Relaxed surfaces of LiPd2Zr3N (P4/mmm)

Miller indices refer to the conventional cell with roughly a = 3.2 Å, c = 10.7 Å. A slab's termination, or an adsorbate's site, needn't be the most stable one. Unless it was free, the lattice is the bulk crystal's, which may come from another functional.

A (001) slab (2 Li, 2 N, 4 Pd and 6 Zr atoms), relaxed in r2SCAN with the first 7 atoms held:
14
Lattice="3.3222 0 0 0 3.3222 0 0 0 33.8963" pbc="T T F"
N 0 0 12.568
Zr 1.661 1.661 12.568
Zr 0 0 14.718
Pd 1.661 1.661 16.26
Li 0 0 17.637
Pd 1.661 1.661 19.014
Zr 0 0 20.556
Li 0 0 7.346
Pd 1.661 1.661 8.903
Zr 0 0 10.389
N 0 0 22.697
Zr 1.661 1.661 22.689
Zr 0 0 24.858
Pd 1.661 1.661 26.302

A (001) slab (4 Li, 4 N, 8 Pd and 12 Zr atoms), relaxed in r2SCAN:
28
Lattice="3.3222 0 0 0 6.6443 0 0 0 35.2734" pbc="T T F"
Li 0 0 7.29
Pd 1.661 1.572 8.929
Pd 1.661 5.073 8.929
Zr 0 0 10.402
Zr 0 3.322 10.382
N 0 0 12.584
Zr 1.661 1.662 12.579
N 0 3.322 12.551
Zr 1.661 4.982 12.579
Zr 0 0 14.724
Zr 0 3.322 14.711
Pd 1.661 1.667 16.26
Pd 1.661 4.977 16.26
Li 0 0 17.637
Li 0 3.322 17.637
Pd 1.661 1.655 19.013
Pd 1.661 4.99 19.013
Zr 0 3.322 20.549
Zr 0 0 20.563
N 0 0 22.723
Zr 1.661 1.66 22.694
N 0 3.322 22.689
Zr 1.661 4.985 22.694
Zr 0 0 24.892
Zr 0 3.322 24.871
Pd 1.661 1.75 26.344
Pd 1.661 4.894 26.344
Li 0 3.322 27.983
